Relaxed crystal structures

Hg2SiO4 (Pnma), relaxed in HSE06:
{"group": "Pnma", "cell": {"a": 10.981, "b": 7.65, "c": 5.448}, "sites": [["Hg", "8d", 0.1369, 0.0006, 0.2193], ["Si", "4c", 0.3947, 0.25, 0.2102], ["O", "4c", 0.041, 0.25, 0.2214], ["O", "4c", 0.3748, 0.25, 0.9106], ["O", "8d", 0.164, 0.5711, 0.8178]]}

Zn2SiO4 (Pnma), relaxed in HSE06:
{"group": "Pnma", "cell": {"a": 10.316, "b": 6.024, "c": 4.789}, "sites": [["Zn", "4a", 0, 0, 0], ["Zn", "4c", 0.2197, 0.25, 0.486], ["Si", "4c", 0.4044, 0.25, 0.9266], ["O", "4c", 0.0509, 0.25, 0.7173], ["O", "4c", 0.4071, 0.25, 0.2645], ["O", "8d", 0.1639, 0.5335, 0.2812]]}

Cd2SiO4 (Pnma), relaxed in HSE06:
{"group": "Pnma", "cell": {"a": 11.104, "b": 6.557, "c": 5.048}, "sites": [["Cd", "4a", 0, 0, 0], ["Cd", "4c", 0.2186, 0.25, 0.4867], ["Si", "4c", 0.4022, 0.25, 0.9281], ["O", "4c", 0.04, 0.25, 0.6999], ["O", "4c", 0.4037, 0.25, 0.25], ["O", "8d", 0.163, 0.5501, 0.2944]]}

Hg2GeO4 (Pnma), relaxed in HSE06:
{"group": "Pnma", "cell": {"a": 11.216, "b": 7.788, "c": 5.55}, "sites": [["Hg", "8d", 0.14, 0.0006, 0.2063], ["Ge", "4c", 0.3981, 0.25, 0.1979], ["O", "4c", 0.0514, 0.25, 0.2261], ["O", "4c", 0.379, 0.25, 0.8816], ["O", "8d", 0.1638, 0.5603, 0.8079]]}
